Relaxed surfaces of Sc3IrO7 (C2221)

Miller indices refer to the conventional cell with roughly a = 7.2 Å, b = 10.1 Å, c = 7.0 Å. A slab's termination, or an adsorbate's site, needn't be the most stable one. Unless it was free, the lattice is the bulk crystal's, which may come from another functional.

A (011) slab (8 Ir, 56 O and 24 Sc atoms), relaxed in RPBE with the first 59 atoms held:
88
Lattice="7.3164 0 0 0 12.3302 0 0 0 25.5335" pbc="T T F"
O 6.028 3.115 6.081
O 0.006 5.848 6.054
O 4.778 8.952 6.224
O 1.636 3.233 6.302
O 2.095 9.147 6.652
O 7.313 0.046 6.767
O 3.617 6.143 6.762
Ir 0.02 4.151 6.941
Ir 3.773 10.134 7.098
Sc 5.572 6.889 7.176
Sc 1.692 7.131 7.184
Sc 5.702 1.206 7.35
Sc 3.285 4.229 7.411
Sc 0.474 10.34 7.35
Sc 1.651 1.139 7.456
O 4.969 11.52 7.627
O 7.196 8.176 7.676
O 2.209 11.434 7.747
O 3.694 2.007 7.871
O 0.001 2.46 8.099
O 5.922 5.012 8.072
O 1.441 5.061 8.088
O 2.172 7.345 9.144
O 3.673 10.031 9.092
O 5.195 7.376 9.195
O 3.658 4.317 9.444
O 0 10.378 9.372
O 1.379 0.885 9.513
O 5.78 0.993 9.508
Sc 1.959 11.243 10.024
Sc 5.357 11.289 9.957
Ir 0.016 2.133 10.071
Sc 3.988 2.133 10.071
Sc 1.959 5.354 10.117
Ir 3.642 8.298 10.071
Sc 6.987 8.298 10.071
Sc 5.357 5.307 10.184
O 5.78 3.274 10.633
O 1.379 3.381 10.628
O 3.658 12.279 10.697
O 0 6.218 10.769
O 5.195 9.221 10.946
O 3.658 6.607 11.04
O 2.279 9.253 11.049
O 0 1.808 11.993
O 5.937 11.492 11.984
O 1.536 11.525 12.087
O 3.658 2.197 12.264
O 0 8.466 12.337
O 5.037 5.034 12.405
O 2.122 5.142 12.4
Sc 1.699 3.108 12.85
Sc 5.618 3.062 12.916
Sc 3.329 0.117 12.963
Ir 7.3 0.117 12.963
Sc 0.329 6.282 12.963
Ir 3.674 6.282 12.963
Sc 5.618 9.503 13.01
Sc 1.699 9.456 13.076
O 7.29 4.133 13.555
O 2.129 7.449 13.588
O 5.062 7.532 13.555
O 3.705 10.378 13.652
O 1.544 1.101 13.856
O 5.833 1.072 13.889
O 0.016 10.715 13.943
O 5.092 3.358 14.938
O 3.667 5.959 14.94
O 2.238 3.443 14.977
O 0.048 6.403 15.181
O 5.885 9.319 15.306
O 3.534 0.241 15.355
O 1.331 9.252 15.418
Sc 6.945 4.197 15.608
Sc 5.323 7.282 15.594
Sc 2.057 7.222 15.706
Sc 4.146 10.414 15.686
Sc 5.345 1.291 15.85
Sc 1.912 1.548 15.867
Ir 0.124 10.627 15.939
Ir 3.682 4.274 16.097
O 7.27 2.285 16.269
O 3.669 8.378 16.283
O 5.756 11.613 16.382
O 5.306 5.177 16.732
O 1.115 11.815 16.819
O 3.662 2.57 16.975
O 2.399 5.317 16.98

A (011) slab with C added as an adsorbate (1 C, 8 Ir, 56 O and 24 Sc atoms, net moment 2 μB), relaxed in RPBE with the first 59 atoms held:
89
Lattice="7.3164 0 0 0 12.3302 0 0 0 25.5335" pbc="T T F"
O 6.028 3.115 6.081
O 0.006 5.848 6.054
O 4.778 8.952 6.224
O 1.636 3.233 6.302
O 2.095 9.147 6.652
O 7.313 0.046 6.767
O 3.617 6.143 6.762
Ir 0.02 4.151 6.941
Ir 3.773 10.134 7.098
Sc 5.572 6.889 7.176
Sc 1.692 7.131 7.184
Sc 5.702 1.206 7.35
Sc 3.285 4.229 7.411
Sc 0.474 10.34 7.35
Sc 1.651 1.139 7.456
O 4.969 11.52 7.627
O 7.196 8.176 7.676
O 2.209 11.434 7.747
O 3.694 2.007 7.871
O 0.001 2.46 8.099
O 5.922 5.012 8.072
O 1.441 5.061 8.088
O 2.172 7.345 9.144
O 3.673 10.031 9.092
O 5.195 7.376 9.195
O 3.658 4.317 9.444
O 0 10.378 9.372
O 1.379 0.885 9.513
O 5.78 0.993 9.508
Sc 1.959 11.243 10.024
Sc 5.357 11.289 9.957
Ir 0.016 2.133 10.071
Sc 3.988 2.133 10.071
Sc 1.959 5.354 10.117
Ir 3.642 8.298 10.071
Sc 6.987 8.298 10.071
Sc 5.357 5.307 10.184
O 5.78 3.274 10.633
O 1.379 3.381 10.628
O 3.658 12.279 10.697
O 0 6.218 10.769
O 5.195 9.221 10.946
O 3.658 6.607 11.04
O 2.279 9.253 11.049
O 0 1.808 11.993
O 5.937 11.492 11.984
O 1.536 11.525 12.087
O 3.658 2.197 12.264
O 0 8.466 12.337
O 5.037 5.034 12.405
O 2.122 5.142 12.4
Sc 1.699 3.108 12.85
Sc 5.618 3.062 12.916
Sc 3.329 0.117 12.963
Ir 7.3 0.117 12.963
Sc 0.329 6.282 12.963
Ir 3.674 6.282 12.963
Sc 5.618 9.503 13.01
Sc 1.699 9.456 13.076
O 7.284 4.14 13.541
O 5.059 7.531 13.559
O 3.678 10.355 13.6
O 2.114 7.483 13.679
O 1.523 1.096 13.857
O 5.869 1.066 13.924
O 0.065 10.708 14.007
O 5.069 3.346 14.912
O 3.691 5.894 14.93
O 2.251 3.429 14.952
O 3.574 0.235 15.224
O 0.044 6.378 15.185
O 5.746 9.394 15.281
Sc 6.918 4.23 15.607
Sc 5.296 7.306 15.612
O 1.853 9.888 15.684
Sc 4.048 10.453 15.653
Sc 2.089 6.974 15.843
Sc 5.317 1.378 15.876
Sc 1.844 1.464 15.902
Ir 7.223 10.846 16.006
Ir 3.666 4.213 16.074
O 7.217 2.357 16.256
O 3.651 8.192 16.347
C 0.978 9.234 16.325
O 5.601 11.647 16.602
O 5.267 5.11 16.755
O 1.024 12.119 16.822
O 3.661 2.498 16.949
O 2.355 5.226 16.992

A (011) slab with C added as an adsorbate (1 C, 8 Ir, 56 O and 24 Sc atoms, net moment 2 μB), relaxed in RPBE with the first 59 atoms held:
89
Lattice="7.3164 0 0 0 12.3302 0 0 0 25.5335" pbc="T T F"
O 6.028 3.115 6.081
O 0.006 5.848 6.054
O 4.778 8.952 6.224
O 1.636 3.233 6.302
O 2.095 9.147 6.652
O 7.313 0.046 6.767
O 3.617 6.143 6.762
Ir 0.02 4.151 6.941
Ir 3.773 10.134 7.098
Sc 5.572 6.889 7.176
Sc 1.692 7.131 7.184
Sc 5.702 1.206 7.35
Sc 3.285 4.229 7.411
Sc 0.474 10.34 7.35
Sc 1.651 1.139 7.456
O 4.969 11.52 7.627
O 7.196 8.176 7.676
O 2.209 11.434 7.747
O 3.694 2.007 7.871
O 0.001 2.46 8.099
O 5.922 5.012 8.072
O 1.441 5.061 8.088
O 2.172 7.345 9.144
O 3.673 10.031 9.092
O 5.195 7.376 9.195
O 3.658 4.317 9.444
O 0 10.378 9.372
O 1.379 0.885 9.513
O 5.78 0.993 9.508
Sc 1.959 11.243 10.024
Sc 5.357 11.289 9.957
Ir 0.016 2.133 10.071
Sc 3.988 2.133 10.071
Sc 1.959 5.354 10.117
Ir 3.642 8.298 10.071
Sc 6.987 8.298 10.071
Sc 5.357 5.307 10.184
O 5.78 3.274 10.633
O 1.379 3.381 10.628
O 3.658 12.279 10.697
O 0 6.218 10.769
O 5.195 9.221 10.946
O 3.658 6.607 11.04
O 2.279 9.253 11.049
O 0 1.808 11.993
O 5.937 11.492 11.984
O 1.536 11.525 12.087
O 3.658 2.197 12.264
O 0 8.466 12.337
O 5.037 5.034 12.405
O 2.122 5.142 12.4
Sc 1.699 3.108 12.85
Sc 5.618 3.062 12.916
Sc 3.329 0.117 12.963
Ir 7.3 0.117 12.963
Sc 0.329 6.282 12.963
Ir 3.674 6.282 12.963
Sc 5.618 9.503 13.01
Sc 1.699 9.456 13.076
O 7.272 4.162 13.518
O 2.138 7.472 13.591
O 5.032 7.541 13.585
O 3.696 10.5 13.819
O 1.674 1.015 13.9
O 5.753 1.028 13.927
O 7.305 10.725 13.99
O 2.105 3.396 14.935
O 5.098 3.364 14.889
O 3.629 5.928 14.939
O 0.094 6.391 15.173
O 5.878 9.164 15.391
O 1.466 9.272 15.494
Sc 6.938 4.291 15.604
Sc 5.312 7.074 15.671
Sc 2.023 7.241 15.697
Sc 4.095 10.059 15.813
Sc 5.473 1.403 15.947
Sc 1.696 1.575 15.973
Ir 3.618 4.189 15.98
Ir 7.286 10.499 16.044
O 5.429 11.623 16.318
O 7.186 2.369 16.411
O 1.217 11.977 16.381
O 3.726 8.162 16.463
O 5.386 5.184 16.648
O 3.633 2.179 16.673
O 2.384 5.142 16.972
C 7.28 10.058 17.838
O 7.283 9.757 18.958

A (011) slab with C added as an adsorbate (1 C, 8 Ir, 56 O and 24 Sc atoms, net moment 2 μB), relaxed in RPBE with the first 59 atoms held:
89
Lattice="7.3164 0 0 0 12.3302 0 0 0 25.5335" pbc="T T F"
O 6.028 3.115 6.081
O 0.006 5.848 6.054
O 4.778 8.952 6.224
O 1.636 3.233 6.302
O 2.095 9.147 6.652
O 7.313 0.046 6.767
O 3.617 6.143 6.762
Ir 0.02 4.151 6.941
Ir 3.773 10.134 7.098
Sc 5.572 6.889 7.176
Sc 1.692 7.131 7.184
Sc 5.702 1.206 7.35
Sc 3.285 4.229 7.411
Sc 0.474 10.34 7.35
Sc 1.651 1.139 7.456
O 4.969 11.52 7.627
O 7.196 8.176 7.676
O 2.209 11.434 7.747
O 3.694 2.007 7.871
O 0.001 2.46 8.099
O 5.922 5.012 8.072
O 1.441 5.061 8.088
O 2.172 7.345 9.144
O 3.673 10.031 9.092
O 5.195 7.376 9.195
O 3.658 4.317 9.444
O 0 10.378 9.372
O 1.379 0.885 9.513
O 5.78 0.993 9.508
Sc 1.959 11.243 10.024
Sc 5.357 11.289 9.957
Ir 0.016 2.133 10.071
Sc 3.988 2.133 10.071
Sc 1.959 5.354 10.117
Ir 3.642 8.298 10.071
Sc 6.987 8.298 10.071
Sc 5.357 5.307 10.184
O 5.78 3.274 10.633
O 1.379 3.381 10.628
O 3.658 12.279 10.697
O 0 6.218 10.769
O 5.195 9.221 10.946
O 3.658 6.607 11.04
O 2.279 9.253 11.049
O 0 1.808 11.993
O 5.937 11.492 11.984
O 1.536 11.525 12.087
O 3.658 2.197 12.264
O 0 8.466 12.337
O 5.037 5.034 12.405
O 2.122 5.142 12.4
Sc 1.699 3.108 12.85
Sc 5.618 3.062 12.916
Sc 3.329 0.117 12.963
Ir 7.3 0.117 12.963
Sc 0.329 6.282 12.963
Ir 3.674 6.282 12.963
Sc 5.618 9.503 13.01
Sc 1.699 9.456 13.076
O 7.293 4.141 13.575
O 2.135 7.451 13.573
O 5.119 7.533 13.624
O 3.666 10.335 13.657
O 1.536 1.116 13.823
O 5.9 1.101 13.875
O 7.227 10.679 14.065
O 5.108 3.287 14.941
O 2.196 3.418 15.02
O 3.635 5.899 14.952
O 3.641 0.361 15.092
O 0.119 6.451 15.224
O 1.625 9.286 15.46
Sc 7.004 4.063 15.628
Sc 5.324 6.975 15.654
Sc 2.086 7.302 15.656
Sc 3.478 10.485 15.71
Sc 5.388 1.179 15.817
Sc 1.934 1.401 15.83
Ir 3.682 4.173 16.101
O 4.038 8.398 16.194
Ir 0.06 10.554 16.156
O 7.29 2.158 16.277
O 5.608 11.385 16.257
O 1.766 11.6 16.344
O 5.37 5.087 16.702
O 3.69 2.472 16.968
O 2.483 5.224 17.056
C 0.083 10.132 17.939
O 0.099 9.811 19.058

A (011) slab with C added as an adsorbate (1 C, 8 Ir, 56 O and 24 Sc atoms, net moment 2.1 μB), relaxed in RPBE with the first 59 atoms held:
89
Lattice="7.3164 0 0 0 12.3302 0 0 0 25.5335" pbc="T T F"
O 6.028 3.115 6.081
O 0.006 5.848 6.054
O 4.778 8.952 6.224
O 1.636 3.233 6.302
O 2.095 9.147 6.652
O 7.313 0.046 6.767
O 3.617 6.143 6.762
Ir 0.02 4.151 6.941
Ir 3.773 10.134 7.098
Sc 5.572 6.889 7.176
Sc 1.692 7.131 7.184
Sc 5.702 1.206 7.35
Sc 3.285 4.229 7.411
Sc 0.474 10.34 7.35
Sc 1.651 1.139 7.456
O 4.969 11.52 7.627
O 7.196 8.176 7.676
O 2.209 11.434 7.747
O 3.694 2.007 7.871
O 0.001 2.46 8.099
O 5.922 5.012 8.072
O 1.441 5.061 8.088
O 2.172 7.345 9.144
O 3.673 10.031 9.092
O 5.195 7.376 9.195
O 3.658 4.317 9.444
O 0 10.378 9.372
O 1.379 0.885 9.513
O 5.78 0.993 9.508
Sc 1.959 11.243 10.024
Sc 5.357 11.289 9.957
Ir 0.016 2.133 10.071
Sc 3.988 2.133 10.071
Sc 1.959 5.354 10.117
Ir 3.642 8.298 10.071
Sc 6.987 8.298 10.071
Sc 5.357 5.307 10.184
O 5.78 3.274 10.633
O 1.379 3.381 10.628
O 3.658 12.279 10.697
O 0 6.218 10.769
O 5.195 9.221 10.946
O 3.658 6.607 11.04
O 2.279 9.253 11.049
O 0 1.808 11.993
O 5.937 11.492 11.984
O 1.536 11.525 12.087
O 3.658 2.197 12.264
O 0 8.466 12.337
O 5.037 5.034 12.405
O 2.122 5.142 12.4
Sc 1.699 3.108 12.85
Sc 5.618 3.062 12.916
Sc 3.329 0.117 12.963
Ir 7.3 0.117 12.963
Sc 0.329 6.282 12.963
Ir 3.674 6.282 12.963
Sc 5.618 9.503 13.01
Sc 1.699 9.456 13.076
O 7.301 4.173 13.581
O 5.04 7.572 13.616
O 2.078 7.467 13.692
O 3.698 10.39 13.673
O 1.537 1.077 13.847
O 5.907 1.124 13.925
O 0.096 10.66 14.076
O 2.329 3.345 14.881
O 5.115 3.421 14.935
O 3.679 5.987 14.98
O 3.629 0.361 15.179
O 7.28 6.43 15.17
Sc 5.385 7.208 15.614
O 5.776 9.319 15.565
Sc 4.215 10.832 15.644
Sc 6.922 4.234 15.672
Sc 1.899 6.812 15.746
Sc 1.934 1.54 15.876
Sc 5.371 1.496 15.902
Ir 3.655 4.256 16.036
Ir 0.003 10.702 16.087
O 1.462 9.092 16.168
O 7.284 2.362 16.3
C 2.753 9.241 16.457
O 5.813 11.855 16.503
O 5.329 5.245 16.718
O 3.321 8.106 16.755
O 1.254 11.871 16.752
O 3.663 2.476 16.925
O 2.157 5.133 16.869

A (011) slab with C added as an adsorbate (1 C, 8 Ir, 56 O and 24 Sc atoms, net moment 2 μB), relaxed in RPBE with the first 59 atoms held:
89
Lattice="7.3164 0 0 0 12.3302 0 0 0 25.5335" pbc="T T F"
O 6.028 3.115 6.081
O 0.006 5.848 6.054
O 4.778 8.952 6.224
O 1.636 3.233 6.302
O 2.095 9.147 6.652
O 7.313 0.046 6.767
O 3.617 6.143 6.762
Ir 0.02 4.151 6.941
Ir 3.773 10.134 7.098
Sc 5.572 6.889 7.176
Sc 1.692 7.131 7.184
Sc 5.702 1.206 7.35
Sc 3.285 4.229 7.411
Sc 0.474 10.34 7.35
Sc 1.651 1.139 7.456
O 4.969 11.52 7.627
O 7.196 8.176 7.676
O 2.209 11.434 7.747
O 3.694 2.007 7.871
O 0.001 2.46 8.099
O 5.922 5.012 8.072
O 1.441 5.061 8.088
O 2.172 7.345 9.144
O 3.673 10.031 9.092
O 5.195 7.376 9.195
O 3.658 4.317 9.444
O 0 10.378 9.372
O 1.379 0.885 9.513
O 5.78 0.993 9.508
Sc 1.959 11.243 10.024
Sc 5.357 11.289 9.957
Ir 0.016 2.133 10.071
Sc 3.988 2.133 10.071
Sc 1.959 5.354 10.117
Ir 3.642 8.298 10.071
Sc 6.987 8.298 10.071
Sc 5.357 5.307 10.184
O 5.78 3.274 10.633
O 1.379 3.381 10.628
O 3.658 12.279 10.697
O 0 6.218 10.769
O 5.195 9.221 10.946
O 3.658 6.607 11.04
O 2.279 9.253 11.049
O 0 1.808 11.993
O 5.937 11.492 11.984
O 1.536 11.525 12.087
O 3.658 2.197 12.264
O 0 8.466 12.337
O 5.037 5.034 12.405
O 2.122 5.142 12.4
Sc 1.699 3.108 12.85
Sc 5.618 3.062 12.916
Sc 3.329 0.117 12.963
Ir 7.3 0.117 12.963
Sc 0.329 6.282 12.963
Ir 3.674 6.282 12.963
Sc 5.618 9.503 13.01
Sc 1.699 9.456 13.076
O 7.287 4.132 13.531
O 2.146 7.494 13.524
O 5.077 7.494 13.572
O 3.714 10.293 13.572
O 1.548 1.124 13.838
O 5.87 1.076 13.903
O 0.014 10.747 13.946
O 5.098 3.299 14.928
O 3.532 5.932 15.001
O 2.111 3.498 15.098
O 3.571 0.128 15.18
O 0.163 6.45 15.162
O 5.845 9.309 15.272
O 1.568 9.466 15.351
Sc 7.055 4.143 15.587
Sc 5.297 7.177 15.613
Sc 1.991 7.481 15.572
Sc 3.961 10.302 15.628
Sc 5.329 1.262 15.892
Sc 1.935 1.478 15.872
Ir 7.265 10.691 15.877
Ir 3.767 4.185 16.039
O 7.259 2.233 16.279
O 3.727 8.28 16.36
O 5.468 5.19 16.566
O 5.678 11.535 16.562
O 1.131 11.838 16.676
O 3.72 2.324 16.833
O 2.188 5.319 17.556
C 3.111 4.795 18.084

A (110) slab (8 Ir, 56 O and 24 Sc atoms), relaxed in r2SCAN with the first 38 atoms held:
88
Lattice="6.954 0 0 0 12.252 0 0 0 26.4585" pbc="T T F"
Ir 0 2.084 11.305
Ir 3.477 2.095 11.321
Sc 1.771 4.96 11.298
Sc 5.248 5.345 11.329
Ir 0 8.21 11.305
Ir 3.477 8.221 11.321
Sc 1.771 11.086 11.298
Sc 5.248 11.471 11.329
O 3.722 3.955 11.684
O 3.722 10.081 11.684
O 5.216 1.404 11.806
O 6.763 3.973 11.813
O 5.216 7.53 11.806
O 6.763 10.099 11.813
O 3.232 1.848 13.2
O 3.232 7.974 13.2
O 0.191 1.964 13.258
O 0.191 8.09 13.258
O 5.216 5.305 13.407
O 5.216 11.431 13.407
O 1.739 5.241 13.453
O 1.739 11.367 13.453
Sc 5.183 1.162 14.03
Sc 0 4.037 14.02
Sc 5.183 7.288 14.03
Sc 0 10.163 14.02
Sc 1.706 1.069 14.405
Sc 3.477 4.321 14.415
Sc 1.706 7.195 14.405
Sc 3.477 10.447 14.415
O 1.739 3.053 15.028
O 5.216 3.116 14.982
O 1.739 9.179 15.028
O 5.216 9.243 14.982
O 3.668 0.268 15.177
O 6.709 0.384 15.235
O 3.668 6.394 15.177
O 6.709 6.51 15.235
O 0.013 4.038 7.502
O 0.013 10.164 7.502
O 5.251 1.018 7.696
O 5.251 7.144 7.696
O 1.671 1.064 7.935
O 1.671 7.19 7.935
Sc 5.334 3.018 8.23
Sc 5.334 9.144 8.23
Sc 6.93 5.906 8.357
Sc 6.93 12.032 8.357
Sc 1.493 2.99 8.571
Sc 1.493 9.116 8.571
Sc 3.47 0.311 8.692
Sc 3.47 6.437 8.692
O 1.942 4.876 9.181
O 1.942 11.002 9.181
O 3.654 2.349 9.317
O 5.126 4.982 9.261
O 3.654 8.475 9.317
O 5.126 11.108 9.261
O 6.685 2.386 9.475
O 6.685 8.512 9.475
O 0.237 0.208 10.818
O 1.73 2.756 10.827
O 0.237 6.335 10.818
O 1.73 8.882 10.827
O 3.253 0.245 10.851
O 3.253 6.371 10.851
O 1.675 0.862 16.577
O 3.304 4.356 16.574
O 1.675 6.988 16.577
O 3.303 10.482 16.574
O 0.258 4.411 16.901
O 0.258 10.537 16.901
Sc 1.798 2.987 16.989
Sc 5.181 3.403 17.031
Sc 1.798 9.113 16.989
Sc 5.181 9.529 17.031
Ir 6.844 0.181 17.098
Ir 6.844 6.307 17.098
Ir 3.413 0.138 17.209
Ir 3.413 6.264 17.209
O 3.686 2.08 17.498
O 3.686 8.206 17.498
O 6.634 1.963 17.662
O 5.182 5.564 17.7
O 6.633 8.089 17.662
O 5.182 11.69 17.7
O 2.734 5.903 18.806
O 2.734 12.029 18.806

A (110) slab (8 Ir, 56 O and 24 Sc atoms, net moment 0.5 μB), relaxed in r2SCAN with the first 38 atoms held:
88
Lattice="6.954 0 0 0 12.252 0 0 0 26.5749" pbc="T T F"
Ir 0 2.084 11.363
Ir 3.477 2.095 11.38
Sc 1.771 4.96 11.356
Sc 5.248 5.345 11.387
Ir 0 8.21 11.363
Ir 3.477 8.221 11.38
Sc 1.771 11.086 11.356
Sc 5.248 11.471 11.387
O 3.722 3.955 11.742
O 3.722 10.081 11.742
O 5.216 1.404 11.865
O 6.763 3.973 11.871
O 5.216 7.53 11.865
O 6.763 10.099 11.871
O 3.232 1.848 13.258
O 0.191 1.964 13.317
O 3.232 7.974 13.258
O 0.191 8.09 13.317
O 1.739 5.241 13.511
O 5.216 5.305 13.465
O 1.739 11.367 13.511
O 5.216 11.431 13.465
Sc 5.183 1.162 14.088
Sc 0 4.037 14.078
Sc 5.183 7.288 14.088
Sc 0 10.163 14.078
Sc 1.706 1.069 14.463
Sc 3.477 4.321 14.473
Sc 1.706 7.195 14.463
Sc 3.477 10.447 14.473
O 5.216 3.116 15.04
O 5.216 9.243 15.04
O 1.739 3.053 15.086
O 1.739 9.179 15.086
O 3.668 0.268 15.235
O 3.668 6.394 15.235
O 6.709 0.384 15.293
O 6.709 6.51 15.293
O 0.052 10.186 7.64
O 3.455 4.099 7.655
O 5.215 7.155 7.747
O 5.291 1.052 7.785
O 1.685 1.098 8.047
O 1.804 7.198 8.026
Sc 5.076 3.068 8.315
Sc 5.36 9.167 8.321
Sc 3.568 6.088 8.5
Sc 6.936 12.121 8.476
Sc 1.965 3.027 8.624
Sc 1.572 9.126 8.636
Sc 3.487 0.2 8.779
Sc 0.024 6.318 8.759
O 1.388 4.833 9.243
O 2.062 10.983 9.218
O 5.373 4.987 9.316
O 5.106 11.099 9.307
O 3.701 2.238 9.453
O 6.759 8.359 9.453
O 3.754 8.525 9.494
O 6.661 2.453 9.556
O 0.219 0.163 10.795
O 3.277 6.296 10.782
O 3.253 0.234 10.927
O 1.751 2.773 10.898
O 1.728 8.901 10.887
O 0.25 6.358 10.957
O 1.793 0.889 16.616
O 1.672 7.031 16.639
O 3.316 4.331 16.65
O 3.297 10.576 16.668
O 0.196 10.44 16.822
O 0.271 4.499 16.89
Sc 1.71 3.018 17.046
Sc 1.787 9.166 17.028
Ir 3.575 0.286 17.149
Sc 5.292 3.44 17.077
Sc 5.215 9.567 17.055
Ir 6.836 6.375 17.162
Ir 0.046 0.156 17.257
Ir 3.411 6.271 17.262
O 6.751 2.122 17.521
O 3.711 8.199 17.495
O 5.239 11.753 17.659
O 3.787 2.033 17.798
O 5.188 5.585 17.753
O 6.619 8.097 17.821
O 2.731 5.894 18.844
O 0.783 12.218 18.846

A (111) slab (12 Ir, 84 O and 36 Sc atoms), relaxed in r2SCAN with the first 50 atoms held:
132
Lattice="9.9779 0 0 4.8465 11.1257 0 0 0 28.1777" pbc="T T F"
O 8.381 1.654 11.725
O 5.815 7.217 11.725
O 1.354 1.599 11.812
O 8.766 7.162 11.812
O 4.305 1.563 11.908
O 11.717 7.125 11.908
Sc 5.128 5.369 12.431
Sc 12.54 10.932 12.431
Sc 2.749 0.09 12.522
Sc 10.161 5.653 12.522
O 8.722 4.132 12.575
O 6.157 9.695 12.575
O 6.343 3.523 12.777
O 13.755 9.086 12.777
O 11.332 4.009 13.02
O 8.766 9.572 13.02
O 3.964 3.726 13.386
O 11.376 9.289 13.386
Ir 5.124 2.213 13.507
Ir 12.536 7.776 13.507
Sc 10.295 2.134 13.665
Sc 7.729 7.697 13.665
O 6.344 0.695 13.774
O 3.779 6.257 13.774
O 8.909 0.411 14.006
O 6.343 5.974 14.006
O 3.92 0.896 14.249
O 11.332 6.459 14.249
O 1.495 0.395 14.372
O 8.907 5.958 14.372
Sc 7.558 4.35 14.463
Sc 4.993 9.913 14.463
Sc 2.525 4.593 14.636
Sc 9.937 10.156 14.636
O 6.078 2.785 15.128
O 13.49 8.347 15.128
O 1.761 2.73 15.236
O 8.909 2.821 15.214
O 9.174 8.293 15.236
O 6.343 8.384 15.214
Sc 7.522 1.168 15.59
Sc 4.957 6.731 15.59
Ir 2.715 1.089 15.748
Ir 10.127 6.652 15.748
O 10.947 4.982 16.183
O 8.381 10.544 16.183
O 3.92 4.926 16.27
O 11.332 10.489 16.27
O 6.871 4.89 16.366
O 14.283 10.453 16.366
O 9.212 3.565 7.475
O 6.647 9.128 7.475
O 3.78 0.212 8.115
Sc 2.569 1.852 8.114
O 11.192 5.775 8.115
Sc 9.981 7.415 8.114
Sc 7.764 2.05 8.315
Sc 5.199 7.613 8.315
O 6.451 0.486 8.364
O 3.885 6.049 8.364
O 8.922 0.599 8.601
O 6.357 6.162 8.601
O 4.075 2.754 8.918
Ir 10.047 4.386 8.914
O 11.487 8.317 8.918
Ir 7.481 9.949 8.914
O 1.517 0.382 9.011
O 8.929 5.945 9.011
Sc 5.036 4.612 9.3
Sc 12.449 10.175 9.3
O 1.379 2.882 9.356
O 8.791 8.445 9.356
Sc 5.046 0.952 9.728
Sc 12.458 6.515 9.728
O 6.425 2.647 9.839
O 3.86 8.21 9.839
O 8.921 3.061 9.878
O 6.356 8.624 9.878
Sc 10.042 1.212 10.224
Sc 7.476 6.775 10.224
O 10.93 5.026 10.605
O 8.365 10.589 10.605
O 3.74 4.963 10.83
O 6.597 4.979 10.836
O 11.152 10.526 10.83
O 14.009 10.542 10.836
Ir 7.577 3.322 11.275
Sc 2.276 3.492 11.272
Ir 5.012 8.885 11.275
Sc 9.688 9.055 11.272
Sc 10.247 3.084 16.829
Sc 7.681 8.647 16.829
O 3.836 2.016 16.997
Sc 5.345 3.456 16.988
O 11.248 7.579 16.997
Sc 12.757 9.019 16.988
O 1.458 1.277 17.2
O 8.87 6.84 17.2
O 6.423 1.784 17.517
O 3.857 7.347 17.517
O 9.038 1.478 17.755
O 6.472 7.041 17.756
O 8.865 3.984 18.024
Ir 7.673 5.542 18.005
O 6.299 9.547 18.024
Ir 5.107 11.105 18.005
Sc 5.408 0.01 18.15
Sc 2.843 5.573 18.15
O 11.45 3.62 18.52
O 8.884 9.182 18.52
Sc 2.784 2.098 18.774
Sc 10.196 7.661 18.774
O 4.078 3.885 18.858
O 6.499 4.182 18.914
O 11.49 9.447 18.859
O 13.911 9.745 18.914
Sc 7.835 2.342 19.12
Sc 5.269 7.905 19.12
O 3.902 0.588 19.385
O 11.315 6.151 19.385
O 1.181 0.543 19.551
O 8.593 6.106 19.551
Sc 10.007 4.476 19.686
Sc 7.441 10.039 19.686
O 6.7 0.616 19.822
O 4.134 6.179 19.822
Ir 5.233 4.74 20.222
Ir 12.645 10.303 20.222
O 8.977 3.068 20.491
O 6.41 8.631 20.491
O 5.542 4.484 21.847
O 12.955 10.047 21.847
